Relaxed structures: amorphous SiO2/HfO2 with an oxide layer of 75% Cs and 25% P

Each slab has the added oxide between SiO2 below and HfO2 above. Learned potentials melted, quenched and relaxed it. DFT then relaxed only its middle, for up to 12 steps.

A slab (Cs6Hf24O104P2Si24), relaxed in r2SCAN:
160
Lattice="10.5 0 0 0 10.5 0 0 0 31" pbc="T T F"
O 0.076 7.246 5.399
O 2.615 6.814 5.575
O 7.717 6.801 5.928
O 3.907 4.44 5.98
O 1.752 9.341 6.041
O 5.443 2.107 6.066
O 6.523 4.466 6.117
O 3.986 0.092 6.225
O 5.176 6.732 6.218
Si 1.427 7.761 6.151
Si 9.23 7.217 6.328
Si 3.738 6.014 6.408
O 6.92 10.473 6.411
Si 5.208 3.607 6.543
O 9.103 8.836 6.514
Si 5.449 0.635 6.745
Si 6.545 5.991 6.684
Si 2.524 10.424 6.973
O 1.488 1.186 7.199
Si 8.323 10.082 7.182
O 9.348 0.839 7.384
O 10.342 3.313 7.413
O 9.539 5.99 7.372
O 1.266 7.563 7.767
Si 0.108 1.765 7.893
O 3.376 6.123 7.993
O 5.057 3.62 8.159
Si 10.142 4.735 8.193
O 6.45 5.825 8.335
O 5.37 0.556 8.365
O 2.964 9.984 8.492
O 7.96 9.428 8.608
O 1.083 5.178 8.804
Si 2.001 6.512 8.764
Si 5.653 4.68 9.222
Si 4.172 0.146 9.37
O 0.229 1.712 9.546
O 9.204 4.544 9.498
O 2.364 7.202 10.116
O 3.704 1.466 10.166
O 6.709 3.954 10.157
O 4.458 5.138 10.226
Si 8.039 9.217 10.248
O 4.703 9.635 10.455
O 6.826 8.222 10.785
O 9.472 8.654 10.834
O 7.689 0.191 10.858
Si 9.679 4.828 11.026
Si 0.347 2.008 11.168
O 10.386 6.245 11.241
O 0.205 3.618 11.411
Si 5.421 8.664 11.499
Si 3.384 1.741 11.724
Si 6.987 4.062 11.734
Si 2.694 7.166 11.677
O 1.751 1.484 11.84
Si 4.192 4.761 11.784
O 4.246 7.607 11.831
O 3.591 3.301 12.018
O 8.364 4.852 11.992
Si 10.213 7.709 12.038
Si 8.017 1.131 12.136
O 9.637 1.344 12.052
O 7.254 2.548 12.114
O 2.944 5.674 12.321
O 1.417 7.962 12.301
O 5.698 4.757 12.48
O 4.406 0.975 12.722
O 5.66 9.251 12.976
O 9.5 7.663 13.416
O 7.268 0.575 13.451
Si 5.636 0.255 13.66
Cs 0.581 5.03 14.201
Cs 2.577 9.566 14.917
O 5.253 0.315 15.17
Cs 6.679 7.995 16.017
O 0.488 3.484 16.357
Cs 6.654 2.707 16.504
O 3.728 7.386 16.53
Cs 3.028 2.377 16.691
Cs 0.095 7.741 16.76
O 4.855 5.294 17.426
O 2.226 5.526 17.414
O 1.699 10.215 17.405
O 9.149 2.119 17.489
P 9.982 3.373 17.474
O 9.067 4.683 17.51
P 3.608 6.237 17.481
O 0.279 3.576 18.898
O 3.624 6.6 19.067
O 6.914 3.938 19.225
O 10.281 9.044 19.16
O 6.987 9.203 19.224
O 3.575 1.226 19.279
O 6.965 1.179 19.314
O 7 6.449 19.26
O 3.655 9.225 19.285
Hf 1.762 10.332 19.28
O 3.497 4.024 19.372
O 10.47 6.247 19.365
O 10.491 1.005 19.459
Hf 8.6 5.186 19.522
Hf 1.738 5.098 19.577
Hf 5.288 5.077 19.622
Hf 5.261 10.396 19.741
Hf 8.738 10.379 19.704
Hf 0.054 2.431 20.823
Hf 3.459 2.536 20.825
Hf 7.016 2.56 20.792
O 8.847 3.677 20.828
Hf 7 7.819 20.799
Hf 10.462 7.784 20.76
Hf 3.51 7.89 20.809
O 1.708 8.874 20.853
O 1.642 3.713 21.021
O 5.273 3.665 21.087
O 8.726 8.968 21.132
O 1.898 6.387 21.154
O 5.215 6.428 21.195
O 8.695 6.437 21.226
O 5.292 8.968 21.172
O 1.81 1.197 21.265
O 5.247 1.178 21.295
O 8.704 1.181 21.283
O 0.01 2.337 22.936
O 3.5 2.336 22.936
O 7.006 2.332 22.934
O 0.013 7.584 22.917
O 3.496 7.584 22.918
O 7.006 7.578 22.915
O 7.008 5.05 23.12
O 0.008 5.054 23.129
O 3.508 5.055 23.129
O 0.011 10.309 23.119
O 3.506 10.309 23.119
O 7.008 10.305 23.113
Hf 1.758 0.928 23.416
Hf 5.258 0.922 23.411
Hf 8.759 0.922 23.412
Hf 1.758 6.172 23.408
Hf 5.259 6.166 23.403
Hf 8.758 6.165 23.403
Hf 0.008 3.585 24.523
Hf 3.508 3.586 24.523
Hf 7.008 3.583 24.519
Hf 0.01 8.832 24.504
Hf 3.506 8.834 24.504
Hf 7.008 8.831 24.499
O 1.757 2.289 24.899
O 5.258 2.287 24.889
O 8.758 2.285 24.891
O 1.758 4.734 24.942
O 5.261 4.731 24.941
O 8.754 4.73 24.941
O 1.756 7.539 24.882
O 5.256 7.538 24.869
O 8.759 7.535 24.871
O 1.758 9.982 24.936
O 5.26 9.978 24.931
O 8.757 9.975 24.929

A slab (Cs6Hf24O104P2Si24), relaxed in r2SCAN:
160
Lattice="10.5 0 0 0 10.5 0 0 0 30" pbc="T T F"
O 3.533 9.895 5.024
O 1.272 0.677 5.113
O 3.287 2.171 5.08
O 3.229 7.18 5.374
O 9.991 2.781 5.467
Si 2.821 0.724 5.628
O 2.45 4.68 5.591
O 9.232 0.253 5.816
O 5.011 3.895 5.768
Si 0.002 1.269 5.874
O 7.404 2.807 5.924
Si 3.462 3.5 5.987
Si 3.416 8.642 6.055
Si 2.376 6.126 6.285
Si 8.826 3.444 6.395
O 0.836 6.633 6.447
O 8.62 5.064 6.494
Si 6.089 3.212 6.771
O 1.993 8.897 6.851
O 7.237 9.408 6.942
O 4.726 8.61 6.988
Si 8.752 9.887 7.116
O 3.221 0.674 7.234
O 6.768 6.92 7.188
O 9.786 8.64 7.288
O 0.48 1.343 7.434
Si 0.744 7.982 7.378
O 5.498 1.942 7.594
O 3.233 3.182 7.587
Si 7.53 5.58 7.61
Si 6.188 8.374 7.606
O 6.457 4.384 7.823
O 3.021 6.167 7.8
O 9.069 2.975 7.937
Si 3.953 1.817 8.135
O 8.807 0.345 8.435
Si 9.789 1.639 8.494
O 1.111 7.546 8.901
O 8.056 5.744 9.148
Si 2.621 6.91 9.234
O 6.152 8.461 9.232
O 3.566 8.252 9.507
O 3.956 1.676 9.721
O 10.284 1.845 9.988
Si 4.921 8.575 10.294
O 7.55 3.406 10.429
Si 7.383 5.021 10.431
O 2.698 6.022 10.499
Cs 0.478 4.579 10.673
O 5.839 5.32 10.883
O 4.937 10.065 10.9
Si 4.499 1.098 11.146
Si 10.12 1.085 11.459
O 10.289 10.047 11.458
O 5.166 7.675 11.637
O 5.851 1.83 11.708
O 8.325 5.573 11.658
Si 7.322 2.515 11.778
O 8.55 1.491 11.945
O 3.279 1.137 12.177
Si 5.247 6.142 12.183
O 0.688 1.947 12.35
Cs 1.994 8.6 12.418
Cs 8.019 8.917 12.603
O 3.874 5.731 12.913
Si 2.137 1.87 13.144
O 2.615 3.448 13.086
O 7.361 3.549 13.069
Si 7.818 5.127 13.149
O 6.449 6.016 13.342
Si 2.769 4.884 13.767
O 1.271 5.542 13.899
O 10.222 7.731 13.994
O 9.06 5.302 14.154
O 2.023 1.19 14.542
Si 10.395 6.27 14.492
O 3.427 4.684 15.239
O 10.495 6.136 16.15
O 2.994 6.965 16.246
Cs 1.133 9.329 16.212
Cs 0.326 2.821 16.324
Cs 6.005 3.151 16.31
P 3.196 5.533 16.604
O 2.054 4.787 17.314
O 8.563 5.092 17.315
P 9.545 6.264 17.386
O 9.017 7.698 17.416
O 4.39 5.143 17.489
O 10.28 6.025 18.743
O 1.973 2.756 19.044
O 7.252 2.907 19.021
O 2.043 9.943 19.044
O 7.27 10.099 19.03
O 4.477 2.785 19.059
O 4.988 7.133 19.071
O 4.526 10.069 19.132
O 9.772 10.101 19.118
O 9.745 2.872 19.152
Hf 3.143 4.487 19.198
O 2.396 6.483 19.312
O 7.696 6.505 19.409
Hf 8.417 8.431 19.386
Hf 8.451 4.587 19.472
Hf 3.382 8.255 19.52
Hf 3.196 1.144 19.554
Hf 8.444 1.239 19.586
Hf 0.627 2.908 20.643
Hf 5.809 3 20.594
Hf 0.818 6.428 20.639
Hf 5.999 6.55 20.614
Hf 0.655 9.917 20.615
Hf 5.872 10.027 20.636
O 1.758 4.603 20.791
O 6.987 4.644 20.86
O 4.481 4.759 20.872
O 9.78 8.133 20.892
O 1.791 8.234 20.942
O 7.036 8.373 20.901
O 1.751 1.153 20.974
O 6.992 1.265 20.968
O 4.462 1.24 21.129
O 9.721 1.216 21.145
O 9.752 4.756 21.052
O 4.485 8.339 21.181
O 5.626 6.486 22.749
O 0.377 2.979 22.769
O 5.625 2.985 22.753
O 0.377 6.482 22.77
O 0.375 9.978 22.767
O 5.624 9.988 22.752
O 3.096 6.485 22.946
O 3.097 9.982 22.948
O 3.099 2.985 22.951
O 8.351 2.988 22.958
O 8.353 6.489 22.958
O 8.349 9.991 22.959
Hf 4.216 1.234 23.234
Hf 4.215 4.737 23.233
Hf 4.215 8.235 23.231
Hf 9.467 1.238 23.253
Hf 9.468 4.737 23.254
Hf 9.467 8.24 23.252
Hf 1.636 2.981 24.348
Hf 6.877 2.989 24.341
Hf 1.635 6.482 24.348
Hf 6.877 6.489 24.338
Hf 1.635 9.98 24.346
Hf 6.876 9.99 24.341
O 0.345 1.231 24.722
O 5.586 1.241 24.709
O 0.34 4.73 24.727
O 5.584 4.742 24.707
O 0.34 8.238 24.725
O 5.585 8.239 24.705
O 2.787 1.231 24.765
O 8.027 1.241 24.776
O 2.783 4.736 24.766
O 8.025 4.739 24.77
O 2.784 8.229 24.766
O 8.024 8.241 24.771

A slab (Cs6Hf24O104P2Si24), relaxed in r2SCAN:
160
Lattice="10.5 0 0 0 10.5 0 0 0 30" pbc="T T F"
O 6.418 1.572 5.079
O 6.151 4.342 5.105
O 4.098 6.416 5.08
O 1.29 6.825 5.125
O 9.166 7.465 5.225
O 8.534 3.008 5.252
O 7.341 9.453 5.386
Si 6.956 3.012 5.649
O 4.811 10.078 5.644
O 0.769 2.7 5.651
O 10.021 4.987 5.714
Si 5.498 5.743 5.713
O 6.619 6.899 5.656
Si 6.309 0.128 5.839
Si 2.75 7.057 5.819
Si 10.364 6.546 5.855
Si 7.791 7.989 5.939
O 2.642 0.963 6.109
Si 9.867 3.431 6.06
O 2.774 8.665 6.05
Si 3.431 10.082 6.473
Si 2.055 2.389 6.607
O 3.116 3.634 6.628
O 5.06 5.32 7.219
O 2.64 6.227 7.213
O 6.863 2.955 7.282
O 6.517 0.387 7.424
O 10.346 6.828 7.466
O 8.091 8.083 7.547
O 9.66 3.035 7.635
Si 3.524 4.917 7.572
O 3.594 10.123 8.079
O 1.585 2.335 8.166
Si 6.589 1.735 8.309
Si 9.029 7.041 8.386
O 8.13 5.674 8.56
Si 0.213 2.876 8.848
O 5.169 2.034 9.027
O 3.415 4.621 9.136
O 7.647 1.405 9.495
O 0.218 4.311 9.652
Si 3.436 9.74 9.675
O 9.453 7.598 9.823
O 10.321 1.764 9.929
O 6.007 4.398 9.898
Si 7.255 5.421 9.89
O 4.337 8.4 9.965
O 6.54 6.855 10.156
O 1.929 9.551 10.234
Si 4.45 4.574 10.367
O 3.947 0.477 10.621
Si 4.803 1.828 10.593
O 8.345 4.782 10.941
Si 5.178 7.371 10.891
Si 7.475 0.861 11.03
Si 9.982 4.633 11.079
O 4.091 3.191 11.159
O 4.325 5.976 11.194
O 7.309 9.767 11.16
Si 9.707 7.523 11.422
O 6.11 1.61 11.539
Si 10.228 1.782 11.547
O 10.446 6.062 11.703
Si 1.443 9.718 11.826
O 8.72 1.342 11.935
O 0.115 8.738 11.905
O 10.358 3.357 12.03
O 0.828 0.755 12.095
O 8.317 7.582 12.243
O 5.68 8.032 12.265
Si 7.163 8.755 12.489
O 2.477 9.345 12.93
O 7.235 9.458 13.871
Cs 4.732 0.395 14.033
Cs 2.399 6.672 14.114
Cs 7.352 4.777 14.226
Cs 9.832 9.601 15.002
O 5.077 6.425 15.55
O 8.97 6.515 15.845
O 4.999 3.905 15.916
O 10.005 1.697 16.112
P 4.705 5.321 16.497
O 3.152 5.305 16.719
Cs 2.228 0.817 16.785
O 5.287 0.952 16.801
O 0.1 4.829 16.858
O 7.532 3.14 17.011
P 9.875 6.222 16.996
Cs 6.65 8.62 17.036
O 0.483 7.311 17.127
Hf 9.473 2.969 17.314
Hf 5.642 2.643 17.471
O 5.562 5.387 17.823
Hf 2.112 4.539 18.322
O 0.825 2.921 18.417
O 3.6 3.04 18.387
O 9.119 6.154 18.363
O 2.231 9.257 18.776
O 9.633 9.301 18.821
Hf 0.659 8.039 19.094
O 3.561 5.778 19.208
O 9.031 2.326 19.282
O 1.031 5.998 19.42
O 5.831 2.431 19.531
Hf 5.573 5.81 19.93
O 7.139 7.083 20.06
O 2.08 1.158 20.338
Hf 0.442 2.482 20.322
Hf 3.831 2.515 20.355
O 7.234 4.529 20.403
Hf 8.737 5.907 20.394
O 2.11 3.859 20.462
Hf 8.751 9.662 20.542
O 7.308 0.435 20.562
Hf 7.54 2.416 20.567
Hf 2.89 9.825 20.581
Hf 2.576 6.171 20.823
O 9.728 7.696 20.931
O 1.83 8.034 20.899
O 4.448 0.575 20.984
O 9.893 4.136 21.05
O 4.484 7.304 20.983
O 10.035 0.63 21.06
O 4.665 4.269 21.078
O 3.359 2.407 22.652
O 8.609 2.407 22.655
O 3.359 5.909 22.653
O 8.609 5.908 22.655
O 3.36 9.407 22.652
O 8.61 9.405 22.654
O 5.888 5.905 22.849
O 5.888 9.406 22.849
O 0.637 2.404 22.855
O 5.888 2.406 22.85
O 0.637 5.904 22.853
O 0.638 9.404 22.852
Hf 4.777 0.657 23.137
Hf 10.027 0.652 23.14
Hf 4.776 4.157 23.136
Hf 10.025 4.153 23.141
Hf 4.775 7.656 23.135
Hf 10.025 7.653 23.14
Hf 2.113 2.403 24.24
Hf 7.362 2.405 24.24
Hf 2.113 5.903 24.24
Hf 7.362 5.905 24.24
Hf 2.114 9.402 24.239
Hf 7.361 9.405 24.239
O 3.41 0.655 24.609
O 8.659 0.654 24.612
O 3.408 4.155 24.608
O 8.658 4.157 24.613
O 3.409 7.656 24.611
O 8.658 7.656 24.614
O 0.968 0.652 24.665
O 6.217 0.656 24.662
O 0.967 4.154 24.668
O 6.217 4.157 24.663
O 0.969 7.653 24.665
O 6.217 7.656 24.661

A slab (Cs6Hf24O104P2Si24), relaxed in r2SCAN:
160
Lattice="10.5 0 0 0 10.5 0 0 0 30" pbc="T T F"
O 2.559 4.74 5.085
O 4.433 6.752 5.098
O 5.259 4.156 5.154
O 10.474 4.151 5.421
Si 4.066 5.213 5.532
O 2.59 8.597 5.531
O 5.955 1.586 5.639
O 5.133 9.379 5.594
O 7.864 3.404 5.832
O 10.284 9.016 5.809
Si 4.122 8.143 5.937
Si 6.244 3.152 6.018
Si 1.242 4.993 6.036
O 0.971 6.608 6.067
O 7.634 10.082 6.095
Si 1.165 8.214 6.239
Si 6.064 0.06 6.253
Si 9.262 3.897 6.496
Si 8.955 9.348 6.735
O 3.843 5.244 7.131
O 9.126 5.378 7.138
O 8.441 7.936 7.309
O 4.256 7.725 7.535
O 5.896 3.523 7.564
O 1.379 4.453 7.588
O 9.848 2.943 7.711
O 5.434 0.229 7.752
O 1.408 8.662 7.772
O 6.817 6.023 7.912
O 9.446 10.3 7.949
Si 8.358 6.497 7.988
Si 3.867 6.323 8.325
Si 6.134 4.733 8.626
Si 0.451 9.741 8.644
Si 0.545 3.571 8.685
O 1.201 0.626 8.87
O 4.848 5.443 9.332
Si 5.099 10.362 9.313
O 2.737 6.913 9.352
O 1.744 2.904 9.529
O 7.292 4.159 9.607
O 8.694 6.32 9.599
O 3.782 9.386 9.551
O 10.214 4.381 9.773
O 6.465 9.768 9.973
O 4.817 1.25 10.124
O 0.822 8.961 10.115
Si 1.426 1.484 10.232
Si 8.703 4.752 10.192
Si 2.734 8.323 10.261
O 8.916 9.49 10.734
O 7.791 1.462 10.899
Si 7.571 10.348 11.034
O 2.538 0.896 11.184
O 0.135 1.65 11.159
Si 10.218 8.865 11.55
Si 4.066 1.202 11.578
O 8.645 4.048 11.663
O 2.761 8.089 11.78
Cs 1.986 5.313 11.992
Si 8.058 2.553 12.105
O 10.132 7.428 12.099
O 4.158 2.56 12.411
O 4.537 10.428 12.428
Cs 7.218 6.781 12.603
O 7.092 10.04 12.565
O 0.051 10.036 12.652
Si 0.06 1.196 12.775
O 6.675 2.857 12.807
O 9.07 1.814 13.127
O 4.932 4.975 13.07
Si 5.244 3.463 13.25
Si 5.702 9.958 13.461
O 1.138 1.677 13.789
O 5.544 8.583 14.169
O 5.686 0.666 14.595
Cs 2.41 9.714 14.828
O 5.184 3.078 14.875
Cs 1.129 3.923 15.592
O 8.845 4.825 15.621
Cs 4.695 6.286 15.553
P 5.41 1.747 15.693
Cs 8.498 9.6 15.665
O 4.088 1.495 16.404
O 6.693 1.787 16.499
P 8.831 5.936 16.596
O 7.513 6.771 16.589
O 10.124 6.814 16.556
O 8.87 5.52 18.165
O 1.79 0.461 18.341
O 1.758 2.934 18.289
O 1.926 8.203 18.29
O 5.268 8.192 18.328
O 8.907 0.386 18.355
O 8.896 2.874 18.375
O 5.322 2.958 18.395
O 1.927 5.715 18.376
O 5.353 0.465 18.475
O 5.26 5.729 18.451
O 8.822 8.072 18.519
Hf 3.61 1.742 18.606
Hf 7.071 1.777 18.644
Hf 0.195 7.07 18.643
Hf 6.983 7.063 18.701
Hf 0.087 1.737 18.814
Hf 3.581 7.03 18.872
Hf 1.833 4.328 19.863
Hf 5.323 4.318 19.891
Hf 8.845 4.294 19.891
Hf 1.862 9.636 19.871
Hf 5.328 9.626 19.912
Hf 8.83 9.578 19.902
O 3.546 3.216 20.079
O 7.101 3.229 20.122
O 0.16 8.512 20.099
O 0.097 3.208 20.223
O 0.035 5.761 20.247
O 3.577 8.474 20.243
O 7.027 8.499 20.153
O 3.555 0.522 20.307
O 7.131 0.518 20.33
O 7.173 5.757 20.276
O 0.103 0.501 20.384
O 3.562 5.731 20.403
O 1.839 4.61 22.021
O 5.341 4.611 22.021
O 8.842 4.61 22.02
O 1.841 9.859 22.023
O 5.339 9.86 22.023
O 8.842 9.86 22.023
O 1.841 1.885 22.215
O 5.341 1.885 22.217
O 8.838 1.886 22.215
O 1.84 7.137 22.213
O 5.34 7.137 22.216
O 8.84 7.136 22.215
Hf 0.089 0.77 22.504
Hf 3.59 0.77 22.506
Hf 7.089 0.771 22.506
Hf 0.089 6.021 22.503
Hf 3.59 6.021 22.503
Hf 7.089 6.021 22.504
Hf 1.841 3.356 23.604
Hf 5.341 3.357 23.604
Hf 8.84 3.357 23.604
Hf 1.84 8.606 23.605
Hf 5.341 8.607 23.606
Hf 8.841 8.606 23.606
O 0.089 2.209 24.027
O 3.59 2.209 24.03
O 7.089 2.209 24.033
O 0.089 4.651 23.977
O 3.589 4.651 23.977
O 7.092 4.65 23.977
O 0.09 7.458 24.029
O 3.589 7.459 24.029
O 7.091 7.458 24.031
O 0.091 9.901 23.98
O 3.59 9.9 23.981
O 7.09 9.899 23.98

A slab (Cs6Hf24O104P2Si24), relaxed in r2SCAN:
160
Lattice="10.5 0 0 0 10.5 0 0 0 30" pbc="T T F"
O 8.712 0.802 5.076
O 3.571 0.845 5.243
O 0.924 1.578 5.19
O 3.072 6.178 5.231
O 9.361 3.34 5.318
O 2.744 3.464 5.331
O 8.337 8.736 5.517
O 6.132 10.405 5.474
O 0.664 5.128 5.639
Si 9.87 1.815 5.655
O 8.807 6.131 5.727
O 4.128 8.732 5.701
Si 2.43 1.911 5.759
Si 7.721 10.218 5.819
Si 2.249 4.91 5.88
Si 4.583 10.281 6
Si 9.651 4.77 6.061
Si 3.612 7.319 6.288
Si 8.448 7.494 6.557
O 4.711 6.505 7.166
O 9.931 1.533 7.259
O 7.008 7.413 7.251
O 2.352 7.602 7.297
O 2.51 1.845 7.387
O 7.852 10.403 7.432
O 2.392 4.998 7.505
O 4.439 0.126 7.603
O 9.295 4.494 7.634
O 9.434 7.773 7.835
O 7.606 2.42 7.928
O 6.715 4.896 8.016
Si 6.062 6.389 8.026
Si 8.604 1.15 8.112
Si 2.115 6.365 8.336
Si 3.667 1.329 8.405
Si 7.96 3.932 8.386
O 4.771 2.489 8.781
O 0.654 6.342 8.986
Si 9.895 7.272 9.276
O 8.922 0.847 9.632
O 3.066 6.3 9.642
O 5.856 6.747 9.591
O 2.986 0.815 9.771
O 7.458 3.651 9.931
O 8.73 6.372 9.962
Si 5.844 2.923 10.065
O 10.242 8.475 10.309
O 5.112 4.311 10.589
Si 5.611 5.792 10.902
Cs 5.685 9.572 10.9
O 0.654 0.918 10.973
Si 9.55 0.985 11.108
O 5.941 1.763 11.101
Si 2.251 0.953 11.217
Si 2.899 6.248 11.263
Si 8.489 6.108 11.551
O 2.073 7.541 11.69
O 4.436 6.466 11.793
O 9.091 2.288 11.871
O 2.278 4.888 11.851
O 6.918 5.908 11.856
Si 9.838 8.759 11.868
O 8.996 10.151 11.897
O 2.664 2.287 12.046
O 2.691 10.123 12.014
O 9.4 4.918 12.059
O 8.883 7.515 12.318
Si 2.166 8.762 12.793
Si 9.463 3.489 12.915
Si 2.127 3.611 12.871
O 0.512 8.97 12.957
O 0.57 3.369 13.201
Cs 5.861 2.588 14.013
O 3.043 8.472 14.035
O 8.539 3.522 14.164
O 2.928 3.875 14.248
Cs 5.343 6.915 14.73
Cs 9.796 6.148 14.948
Cs 9.604 10.236 15.546
Hf 2.768 4.017 16.314
O 1.108 8.237 16.515
Cs 3.429 10.047 16.498
O 1.004 2.948 16.58
O 7.585 8.147 16.554
O 1.544 5.756 16.668
O 4.275 5.331 16.784
O 3.882 2.5 16.886
O 8.214 5.821 17.373
P 1.576 7.114 17.377
P 7.616 7.2 17.702
O 2.943 7.346 18.093
O 9.473 0.779 18.23
Hf 0.258 2.315 18.238
O 6.176 7.081 18.408
O 1.809 1.106 18.637
O 0.59 7.002 18.633
O 4.999 0.655 18.707
O 2.979 4.208 18.721
Hf 4.344 5.769 18.729
Hf 4.133 2.461 18.871
O 5.577 3.964 18.901
O 8.558 3.669 18.989
O 8.459 7.558 18.977
O 0.495 4.124 19.12
Hf 9.389 5.474 19.2
Hf 9.117 0.305 20.095
O 7.59 9.518 20.168
Hf 6.018 0.339 20.311
O 7.634 1.665 20.323
Hf 7.025 3.666 20.251
O 2.587 9.271 20.26
O 2.767 6.057 20.354
Hf 1.548 7.643 20.396
Hf 1.877 4.3 20.512
O 7.833 5.605 20.499
Hf 6.811 7.479 20.476
Hf 1.855 0.576 20.568
O 2.722 2.417 20.559
O 0.048 1.78 20.653
O 5.332 6.038 20.674
O 5.293 2.26 20.805
O 0.064 9.396 20.759
O 0.179 5.846 20.86
O 5.301 9.03 20.85
O 3.615 0.497 22.399
O 8.868 0.491 22.398
O 3.616 3.984 22.39
O 8.871 4.003 22.39
O 3.622 7.473 22.396
O 8.874 7.502 22.389
O 0.894 0.493 22.604
O 6.14 0.494 22.594
O 0.893 3.995 22.592
O 6.145 3.993 22.578
O 0.901 7.496 22.589
O 6.147 7.49 22.579
Hf 5.024 2.245 22.88
Hf 10.281 2.245 22.883
Hf 5.025 5.74 22.874
Hf 10.281 5.748 22.875
Hf 5.032 9.239 22.878
Hf 10.281 9.243 22.887
Hf 2.366 0.491 23.988
Hf 7.612 0.495 23.978
Hf 2.365 3.991 23.979
Hf 7.609 3.998 23.97
Hf 2.364 7.487 23.981
Hf 7.615 7.493 23.971
O 8.901 2.252 24.344
O 8.901 5.752 24.341
O 3.656 9.235 24.344
O 1.214 2.246 24.413
O 3.655 2.244 24.356
O 6.462 2.251 24.403
O 1.212 5.746 24.408
O 3.655 5.731 24.35
O 6.46 5.744 24.4
O 1.216 9.238 24.418
O 6.465 9.241 24.402
O 8.904 9.244 24.354

A slab (Cs6Hf24O104P2Si24), relaxed in r2SCAN:
160
Lattice="10.5 0 0 0 10.5 0 0 0 30" pbc="T T F"
O 4.519 5.859 5.009
O 6.736 7.377 5.148
O 4.384 8.617 5.11
O 4.951 3.143 5.343
O 5.227 0.574 5.545
O 8.844 5.83 5.486
Si 5.155 7.275 5.532
O 8.979 3.137 5.685
O 2.621 10.382 5.798
O 0.638 4.596 5.942
Si 4.517 4.554 6
Si 4.161 9.939 6.017
Si 8.043 7.101 6.083
O 9.036 8.365 6.145
O 8.569 0.456 6.191
Si 9.541 4.578 6.202
O 1.422 2.11 6.253
Si 5.426 1.963 6.36
Si 8.461 1.982 6.707
O 3.075 4.313 6.693
Si 1.598 0.597 6.833
Si 1.624 3.633 6.807
O 6.899 2.22 6.926
Si 9.264 9.726 6.981
O 0.322 10.137 7.026
O 5.689 4.797 7.107
O 5.017 7.252 7.158
O 7.51 6.721 7.58
O 4.508 1.939 7.714
O 4.37 9.854 7.656
O 9.303 4.631 7.835
Si 6.006 6.187 7.879
O 9.339 2.092 8.088
O 2.257 0.732 8.312
O 1.1 3.578 8.36
O 8.564 9.489 8.448
Si 3.866 0.668 8.498
Si 10.008 3.449 8.72
O 2.135 6.525 8.883
O 5.724 5.994 9.427
O 10.324 7.772 9.651
Si 9.176 8.854 9.893
Si 1.357 7.231 9.994
O 4.197 0.796 10.072
Cs 7.223 1.323 10.293
O 9.674 3.585 10.272
O 7.9 8.253 10.711
O 2.077 8.592 10.703
O 9.78 10.128 10.749
Si 5.163 6.12 10.914
O 1.702 0.781 11.116
O 4.247 4.759 11.202
O 4.431 7.546 11.159
O 1.614 3.553 11.264
Si 3.259 0.866 11.416
O 1.235 6.303 11.416
Si 0.047 3.32 11.615
Si 3.25 8.457 11.783
Si 0.296 0.314 11.856
Si 3.063 3.893 11.912
O 6.471 6.188 11.873
O 10.12 1.827 12.081
Si 7.555 7.454 12.136
O 3.628 2.321 12.174
O 3.708 9.996 12.231
O 8.949 6.654 12.488
O 10.008 4.229 12.818
Si 1.801 6.304 12.909
O 2.77 7.613 13.128
O 2.666 4.877 13.195
O 0.501 10.123 13.245
O 7.071 8.374 13.311
Si 9.575 5.636 13.569
O 0.573 6.286 13.971
Cs 8.026 2.495 14.589
O 8.732 5.311 14.851
Cs 2.955 0.176 15.084
Cs 5.626 6.52 15.148
Cs 9.378 8.701 15.079
Cs 1.419 4.209 15.953
O 5.534 1.583 16.22
O 2.541 6.721 16.354
O 4.402 3.636 17.225
O 3.692 8.791 17.245
P 5.584 2.626 17.273
P 2.455 7.853 17.299
O 1.104 8.626 17.286
O 6.989 3.303 17.356
O 5.373 2.139 18.795
O 2.554 7.457 18.855
O 2.201 4.893 19.021
O 9.427 4.981 18.977
O 9.23 7.752 19.047
O 5.888 10.138 19.035
O 9.215 10.231 18.96
O 2.193 2.401 19.112
O 9.404 2.495 19.065
O 5.896 7.635 19.096
O 2.311 10.017 19.228
Hf 3.927 3.771 19.345
Hf 7.724 3.857 19.263
O 5.808 4.716 19.261
Hf 4.18 9.023 19.338
Hf 0.416 9.101 19.272
Hf 7.549 8.998 19.491
Hf 0.554 3.744 19.552
Hf 9.263 1.127 20.547
Hf 9.343 6.395 20.537
Hf 2.305 1.032 20.588
Hf 5.786 1.084 20.565
Hf 2.307 6.329 20.576
Hf 5.809 6.276 20.573
O 0.465 0.025 20.775
O 7.46 2.538 20.848
O 3.983 5.237 20.82
O 7.653 5.285 20.766
O 4.117 10.48 20.834
O 0.557 5.235 20.936
O 0.628 7.795 20.876
O 7.55 10.482 20.897
O 4.09 2.516 20.999
O 4.013 7.766 20.979
O 0.523 2.504 21.107
O 7.581 7.771 21.069
O 2.307 1.383 22.701
O 5.8 1.381 22.702
O 9.294 1.381 22.703
O 2.304 6.639 22.676
O 5.797 6.635 22.68
O 9.296 6.636 22.677
O 2.304 3.91 22.886
O 5.799 3.908 22.896
O 9.3 3.907 22.891
O 2.306 9.166 22.874
O 5.809 9.164 22.877
O 9.304 9.165 22.875
Hf 0.552 2.795 23.183
Hf 4.051 2.792 23.188
Hf 7.549 2.793 23.189
Hf 0.554 8.05 23.154
Hf 4.056 8.047 23.156
Hf 7.554 8.046 23.158
Hf 2.307 0.126 24.278
Hf 5.806 0.125 24.281
Hf 9.304 0.125 24.28
Hf 2.303 5.388 24.265
Hf 5.8 5.388 24.272
Hf 9.301 5.387 24.267
O 0.551 6.679 24.626
O 4.049 6.679 24.633
O 7.549 6.68 24.635
O 0.553 1.421 24.653
O 4.053 1.419 24.662
O 7.549 1.422 24.663
O 0.553 4.24 24.701
O 4.048 4.237 24.708
O 7.551 4.24 24.706
O 0.556 9.477 24.692
O 4.057 9.476 24.692
O 7.558 9.476 24.697
